Relaxed structures from a DFT study of Li on Zn's site at the prismatic stacking fault on (11-20) in ZnO (P63mc)

They can include metastable forms and reference structures, such as a clean host or a free molecule. Learned potentials proposed many of the starting structures, and made any amorphous part.

A guest at one site (LiO120Zn119, charge -1), relaxed in r2SCAN:
240
Lattice="10.4233 0 0 0 11.2085 0 -2.6058 0 24.4823" pbc="T T T"
Zn 5.237 0.945 0.642
Zn 0.02 0.94 0.675
O 3.25 0.933 0.706
O 8.469 0.935 0.689
O 0.639 4.673 0.697
Zn 2.62 4.667 0.684
O 5.847 4.678 0.692
Zn 7.822 4.665 0.673
Zn 0.007 6.538 0.683
O 3.24 6.539 0.7
Zn 5.221 6.541 0.68
O 8.453 6.538 0.691
O 0.645 10.276 0.697
Zn 2.627 10.279 0.682
O 5.855 10.273 0.705
Zn 7.83 10.281 0.677
O 0.634 1.869 2.316
Zn 2.614 1.867 2.299
O 5.842 1.863 2.315
Zn 7.817 1.864 2.287
Zn 0.001 3.734 2.299
O 3.238 3.738 2.317
Zn 5.219 3.73 2.289
O 8.446 3.736 2.309
O 0.628 7.472 2.314
Zn 2.607 7.474 2.303
O 5.84 7.472 2.317
Zn 7.817 7.473 2.297
Zn 0.003 9.343 2.298
O 3.234 9.34 2.319
Zn 5.214 9.343 2.298
O 8.448 9.34 2.312
Zn -0.006 0.933 3.917
O 3.227 0.935 3.936
Zn 5.207 0.931 3.914
O 8.439 0.936 3.927
O 0.621 4.668 3.931
Zn 2.601 4.67 3.92
O 5.832 4.665 3.929
Zn 7.81 4.669 3.914
Zn -0.007 6.536 3.919
O 3.226 6.539 3.934
Zn 5.205 6.533 3.919
O 8.437 6.538 3.929
O 0.621 10.273 3.932
Zn 2.601 10.277 3.921
O 5.833 10.27 3.936
Zn 7.811 10.276 3.916
O 0.614 1.863 5.55
Zn 2.594 1.871 5.541
Zn 7.805 1.87 5.535
Zn -0.013 3.731 5.539
Zn 5.2 3.73 5.537
O 8.432 3.739 5.547
O 0.614 7.467 5.55
Zn 2.593 7.475 5.542
Zn 7.805 7.475 5.538
Zn -0.013 9.336 5.539
Zn 5.199 9.335 5.541
O 8.432 9.343 5.548
O 5.826 1.861 5.55
O 3.221 3.74 5.552
O 5.826 7.465 5.551
O 3.22 9.343 5.552
Zn -0.018 0.922 7.155
O 3.217 0.942 7.168
Zn 5.194 0.921 7.156
O 8.428 0.942 7.163
O 0.611 4.661 7.165
Zn 2.588 4.68 7.158
O 5.823 4.659 7.165
Zn 7.799 4.679 7.154
Zn -0.018 6.526 7.156
O 3.217 6.546 7.167
Zn 5.194 6.525 7.157
O 8.428 6.546 7.165
O 0.611 10.265 7.165
Zn 2.588 10.284 7.158
O 5.823 10.264 7.168
Zn 7.8 10.284 7.155
O 0.619 1.857 8.777
Zn 2.597 1.876 8.792
O 5.831 1.856 8.779
Zn 7.808 1.876 8.789
Zn -0.01 3.725 8.789
O 3.226 3.745 8.779
Zn 5.203 3.725 8.79
O 8.437 3.745 8.776
O 0.619 7.461 8.777
Zn 2.596 7.48 8.792
O 5.831 7.46 8.779
Zn 7.808 7.48 8.789
Zn -0.01 9.33 8.789
O 3.225 9.349 8.779
Zn 5.203 9.329 8.792
O 8.436 9.349 8.777
Zn 0.008 0.966 10.378
O 3.249 0.993 10.387
Zn 5.22 0.966 10.381
O 8.46 0.993 10.385
O 0.643 4.608 10.385
Zn 2.614 4.634 10.381
O 5.854 4.607 10.387
Zn 7.825 4.635 10.379
Zn 0.008 6.569 10.378
O 3.249 6.596 10.386
Zn 5.22 6.568 10.381
O 8.46 6.597 10.385
O 0.643 10.212 10.384
Zn 2.614 10.24 10.379
O 5.854 10.212 10.387
Zn 7.825 10.24 10.379
O 0.645 0.994 12.245
O 5.856 0.994 12.25
O 3.25 4.606 12.249
O 8.462 4.607 12.247
O 0.645 6.598 12.246
O 5.856 6.597 12.249
O 3.251 10.21 12.247
O 8.462 10.211 12.247
Zn 2.617 0.963 12.262
Zn 7.827 0.964 12.26
Zn 0.01 4.636 12.259
Zn 5.222 4.636 12.262
Zn 2.616 6.567 12.261
Zn 7.828 6.568 12.26
Zn 0.01 10.241 12.259
Zn 5.222 10.241 12.262
Zn -0.002 1.876 13.848
Zn 7.815 3.724 13.85
Zn -0.003 7.48 13.848
Zn 2.603 9.328 13.849
Zn 7.815 9.33 13.849
O 3.232 1.855 13.856
Zn 5.209 1.874 13.854
O 8.444 1.856 13.855
O 0.627 3.745 13.854
Zn 2.604 3.723 13.853
O 5.838 3.744 13.858
O 3.232 7.459 13.856
Zn 5.209 7.48 13.851
O 8.443 7.461 13.855
O 0.626 9.348 13.853
O 5.838 9.348 13.857
O 0.623 0.941 15.463
Zn 2.601 0.921 15.49
O 5.835 0.942 15.472
Zn 7.811 0.923 15.485
Zn -0.006 4.678 15.482
O 3.228 4.658 15.47
Zn 5.204 4.677 15.488
O 8.44 4.661 15.467
O 0.622 6.545 15.465
Zn 2.599 6.523 15.484
O 5.834 6.544 15.47
Zn 7.81 6.526 15.483
Zn -0.006 10.285 15.481
O 3.229 10.263 15.464
Zn 5.205 10.284 15.487
O 8.44 10.265 15.466
Zn 0.009 1.87 17.099
O 3.236 1.86 17.084
Zn 5.212 1.866 17.111
O 8.452 1.866 17.082
O 0.633 3.74 17.081
Zn 2.614 3.726 17.109
O 5.841 3.738 17.089
Zn 7.819 3.731 17.099
Zn 0.002 7.476 17.095
O 3.234 7.468 17.081
Zn 5.212 7.475 17.101
O 8.446 7.469 17.083
O 0.629 9.341 17.079
Zn 2.609 9.339 17.1
O 5.843 9.342 17.086
Zn 7.821 9.339 17.1
O 0.644 0.934 18.693
O 5.863 0.935 18.71
Zn 7.838 0.938 18.723
O -1.966 4.672 18.701
Zn 0.015 4.668 18.715
O 3.242 4.676 18.707
Zn 5.217 4.666 18.726
O 0.634 6.54 18.699
Zn 2.615 6.54 18.719
O 5.847 6.539 18.707
Zn 7.825 6.537 18.715
O -1.961 10.274 18.701
Zn 0.021 10.28 18.716
O 3.249 10.272 18.694
Zn 5.224 10.281 18.721
Zn 2.631 0.943 18.757
O -1.933 1.874 20.315
O 3.26 1.876 20.318
O 0.649 3.745 20.318
Zn 2.636 3.7 20.343
O 5.867 3.733 20.325
Zn 7.842 3.726 20.329
O -1.961 7.473 20.32
Zn 0.02 7.478 20.327
O 3.247 7.483 20.316
Zn 5.222 7.487 20.331
O 0.648 9.335 20.315
O 5.867 9.345 20.325
Zn 7.842 9.349 20.336
Zn 0.067 1.853 20.355
Zn 5.194 1.858 20.35
Zn 2.635 9.379 20.356
O 0.657 0.935 21.941
Li 2.632 0.939 21.941
O 5.906 0.935 21.941
Zn 7.876 0.936 21.94
O -1.954 4.675 21.94
Zn 0.029 4.667 21.94
O 3.254 4.689 21.94
Zn 5.229 4.667 21.94
O 0.646 6.541 21.94
O 5.857 6.541 21.94
Zn 7.835 6.538 21.94
Zn 2.628 6.551 21.941
O -1.932 10.27 21.94
Zn 0.068 10.31 21.94
O 3.261 10.278 21.94
Zn 5.196 10.303 21.94
Zn 0.067 1.853 23.526
Zn 5.194 1.858 23.53
Zn 2.636 3.7 23.538
Zn 7.842 9.349 23.545
Zn 2.635 9.38 23.525
O -1.933 1.875 23.565
O 3.26 1.877 23.563
O 0.648 3.745 23.563
O 5.867 3.734 23.555
Zn 7.842 3.727 23.552
O -1.961 7.473 23.56
Zn 0.02 7.478 23.553
O 3.247 7.484 23.565
Zn 5.222 7.487 23.55
O 0.648 9.335 23.566
O 5.867 9.345 23.556

A guest at one site (LiO120Zn119, charge -1), relaxed in r2SCAN:
240
Lattice="10.4233 0 0 0 11.2085 0 -2.6058 0 24.4823" pbc="T T T"
Zn 0.025 0.943 0.681
O 3.255 0.929 0.702
O 8.474 0.939 0.692
Zn 5.242 0.974 0.661
O 0.674 4.677 0.701
Zn 2.674 4.655 0.662
O 5.866 4.679 0.699
Zn 7.801 4.66 0.666
Zn 0.026 6.529 0.688
O 3.255 6.548 0.699
Zn 5.242 6.503 0.674
O 8.474 6.536 0.691
O 0.646 10.276 0.696
Zn 2.627 10.281 0.689
O 5.854 10.286 0.701
Zn 7.829 10.289 0.686
O 0.646 1.869 2.315
Zn 2.628 1.873 2.301
O 5.856 1.867 2.324
Zn 7.831 1.875 2.296
Zn 0.021 3.742 2.293
O 3.251 3.736 2.324
Zn 5.238 3.747 2.26
O 8.47 3.737 2.307
O 0.64 7.475 2.316
Zn 2.621 7.47 2.302
O 5.848 7.48 2.31
Zn 7.823 7.468 2.291
Zn 0.008 9.34 2.301
O 3.241 9.342 2.318
Zn 5.222 9.343 2.298
O 8.454 9.341 2.31
Zn 0.004 0.936 3.916
O 3.235 0.934 3.937
Zn 5.215 0.936 3.916
O 8.449 0.934 3.93
O 0.634 4.671 3.934
Zn 2.615 4.671 3.917
O 5.842 4.665 3.933
Zn 7.818 4.667 3.905
Zn 0.002 6.536 3.917
O 3.239 6.541 3.936
Zn 5.22 6.531 3.908
O 8.447 6.539 3.927
O 0.628 10.274 3.932
Zn 2.608 10.277 3.921
O 5.84 10.273 3.935
Zn 7.818 10.276 3.915
Zn 2.602 1.873 5.54
Zn 7.812 1.872 5.535
Zn -0.005 3.733 5.535
Zn 5.208 3.731 5.532
O 8.44 3.74 5.546
Zn 2.602 7.474 5.539
O 5.833 7.466 5.548
Zn 7.811 7.473 5.533
Zn -0.006 9.336 5.538
Zn 5.207 9.334 5.537
O 8.439 9.342 5.548
O 0.622 1.864 5.551
O 5.834 1.862 5.555
O 3.228 3.739 5.555
O 0.622 7.468 5.55
O 3.227 9.343 5.553
Zn 7.804 4.679 7.149
Zn -0.013 0.923 7.153
O 3.222 0.941 7.169
Zn 5.199 0.921 7.155
O 8.434 0.941 7.165
O 0.616 4.661 7.167
Zn 2.594 4.68 7.155
O 5.828 4.659 7.167
Zn -0.013 6.526 7.153
O 3.223 6.546 7.169
Zn 5.2 6.524 7.151
O 8.434 6.546 7.164
O 0.616 10.265 7.167
Zn 2.593 10.284 7.155
O 5.828 10.263 7.168
Zn 7.804 10.284 7.152
O 0.622 1.857 8.779
Zn 2.6 1.877 8.789
O 5.834 1.856 8.781
Zn 7.811 1.876 8.786
Zn -0.007 3.726 8.787
O 3.228 3.745 8.781
Zn 5.206 3.725 8.788
O 8.439 3.745 8.777
O 0.622 7.461 8.778
Zn 2.6 7.48 8.789
O 5.834 7.459 8.778
Zn 7.811 7.48 8.786
Zn -0.007 9.329 8.787
O 3.228 9.349 8.78
Zn 5.205 9.328 8.789
O 8.439 9.349 8.777
Zn 0.008 0.965 10.377
O 3.249 0.993 10.388
Zn 5.22 0.965 10.379
O 8.46 0.994 10.386
O 0.643 4.608 10.386
Zn 2.615 4.637 10.378
O 5.855 4.607 10.388
Zn 7.826 4.637 10.375
Zn 0.008 6.57 10.377
O 3.249 6.598 10.388
Zn 5.22 6.569 10.377
O 8.46 6.598 10.386
O 0.643 10.212 10.386
Zn 2.615 10.24 10.378
O 5.855 10.211 10.388
Zn 7.826 10.241 10.376
O 0.643 0.993 12.248
O 3.249 4.607 12.249
O 8.46 4.607 12.247
O 0.643 6.598 12.248
O 5.855 6.598 12.25
O 3.249 10.211 12.249
O 8.46 10.211 12.248
Zn 2.614 0.964 12.258
O 5.855 0.993 12.25
Zn 7.826 0.965 12.258
Zn 0.008 4.636 12.257
Zn 5.22 4.636 12.26
Zn 2.615 6.569 12.26
Zn 7.826 6.569 12.257
Zn 0.009 10.24 12.257
Zn 5.22 10.24 12.259
Zn -0.007 1.877 13.846
Zn 5.205 1.876 13.849
Zn 2.6 3.725 13.849
Zn 7.811 3.726 13.847
Zn -0.007 7.481 13.846
Zn 5.205 7.48 13.849
Zn 2.599 9.328 13.848
Zn 7.811 9.33 13.847
O 3.228 1.856 13.856
O 8.439 1.857 13.856
O 0.622 3.745 13.854
O 5.834 3.745 13.859
O 3.228 7.46 13.858
O 8.439 7.461 13.856
O 0.622 9.349 13.855
O 5.834 9.349 13.858
O 0.616 0.941 15.466
Zn 2.593 0.921 15.481
O 5.828 0.942 15.47
Zn 7.805 0.923 15.482
Zn -0.012 4.68 15.48
O 3.223 4.659 15.469
Zn 5.199 4.679 15.486
O 8.434 4.661 15.468
O 0.617 6.546 15.467
Zn 2.594 6.525 15.485
O 5.828 6.546 15.471
Zn 7.805 6.527 15.482
Zn -0.013 10.285 15.48
O 3.222 10.263 15.468
Zn 5.199 10.284 15.483
O 8.433 10.265 15.468
Zn -0.004 1.873 17.095
O 3.229 1.862 17.081
Zn 5.207 1.872 17.101
O 8.44 1.864 17.084
O 0.623 3.74 17.08
Zn 2.602 3.732 17.104
O 5.834 3.74 17.09
Zn 7.813 3.734 17.099
Zn -0.004 7.474 17.097
O 3.227 7.466 17.088
Zn 5.205 7.473 17.102
O 8.44 7.469 17.085
O 0.621 9.343 17.082
Zn 2.601 9.334 17.099
O 5.833 9.343 17.087
Zn 7.811 9.336 17.097
O 0.629 0.934 18.698
Zn 2.609 0.936 18.719
O 5.844 0.935 18.705
Zn 7.821 0.936 18.719
O -1.971 4.671 18.701
Zn 0.009 4.671 18.718
O 3.237 4.665 18.703
Zn 5.212 4.668 18.73
O 0.633 6.541 18.7
Zn 2.614 6.531 18.728
O 5.842 6.539 18.708
Zn 7.82 6.536 18.718
O -1.977 10.274 18.702
Zn 0.002 10.277 18.714
O 3.235 10.273 18.701
Zn 5.212 10.276 18.72
O -1.96 1.869 20.32
Zn 0.022 1.873 20.335
O 3.25 1.867 20.312
Zn 5.225 1.875 20.34
O 0.645 3.736 20.311
O 5.864 3.738 20.328
Zn 7.839 3.742 20.342
O -1.966 7.476 20.319
Zn 0.015 7.47 20.333
O 3.242 7.48 20.325
Zn 5.217 7.468 20.344
O 0.635 9.342 20.318
Zn 2.616 9.343 20.338
O 5.848 9.341 20.326
Zn 7.826 9.341 20.334
Zn 2.632 3.747 20.376
O 0.649 0.929 21.933
O 5.868 0.939 21.943
O -1.932 4.677 21.934
O 3.26 4.679 21.937
O 0.65 6.548 21.936
O 5.868 6.536 21.944
Zn 7.843 6.529 21.947
O -1.96 10.276 21.939
Zn 0.021 10.281 21.946
O 3.248 10.286 21.935
Zn 5.223 10.289 21.949
Zn 7.843 0.943 21.954
Zn 2.636 0.974 21.974
Zn 0.068 4.655 21.973
Zn 5.195 4.66 21.969
Zn 2.637 6.503 21.962
O -1.931 1.864 23.559
Zn 0.069 1.904 23.559
O 3.262 1.872 23.559
Zn 5.197 1.897 23.559
O 0.658 3.737 23.559
Li 2.633 3.742 23.559
O 5.907 3.738 23.559
Zn 7.877 3.739 23.559
O -1.953 7.477 23.559
Zn 0.029 7.469 23.559
O 3.255 7.492 23.559
Zn 5.23 7.47 23.559
O 0.647 9.343 23.559
O 5.858 9.344 23.559
Zn 7.836 9.341 23.559
Zn 2.629 9.354 23.559
